Relaxed surfaces of C4Hf8S8Cu (P3m1)

Miller indices refer to the conventional cell with roughly a = 6.9 Å, c = 9.0 Å. A slab's termination, or an adsorbate's site, needn't be the most stable one. Unless it was free, the lattice is the bulk crystal's, which may come from another functional.

A (0001) slab (4 C, 1 Cu, 8 Hf and 8 S atoms), relaxed in r2SCAN with the first 12 atoms held:
21
Lattice="6.8754 0 0 -3.4377 5.9542 0 0 0 21.9285" pbc="T T F"
S 0 1.986 6.259
S 3.438 1.985 6.258
S -1.717 4.961 6.259
S 1.717 4.961 6.259
Hf 1.715 0.99 7.782
Hf 5.16 0.99 7.782
Hf 0 3.969 7.782
Hf 3.438 3.974 7.782
C 0 0 9.125
C 3.438 0.006 9.113
C 1.724 2.974 9.113
C 5.152 2.974 9.113
Hf 3.438 1.985 10.315
Hf 0 2.001 10.399
Hf -1.705 4.954 10.399
Hf 1.705 4.954 10.399
S 1.691 0.976 12.004
S 5.185 0.976 12.004
S 0 3.969 11.963
S 3.438 4.002 12.004
Cu 3.438 1.985 12.974

A (0001) slab with F added as an adsorbate (4 C, 1 Cu, 1 F, 8 Hf and 8 S atoms), relaxed in r2SCAN with the first 12 atoms held:
22
Lattice="6.8754 0 0 -3.4377 5.9542 0 0 0 21.9285" pbc="T T F"
S 0 1.986 6.259
S 3.438 1.985 6.258
S -1.717 4.961 6.259
S 1.717 4.961 6.259
Hf 1.715 0.99 7.782
Hf 5.16 0.99 7.782
Hf 0 3.969 7.782
Hf 3.438 3.974 7.782
C 0 0 9.125
C 3.438 0.006 9.113
C 1.724 2.974 9.113
C 5.152 2.974 9.113
Hf 0 2 10.418
Hf 3.438 1.985 10.371
Hf -1.706 4.954 10.418
Hf 1.705 4.955 10.418
S 1.716 0.992 11.985
S 5.158 0.992 11.984
S 0 3.97 11.967
S 3.437 3.973 11.984
Cu 3.434 1.987 13.198
F 3.454 1.986 14.951
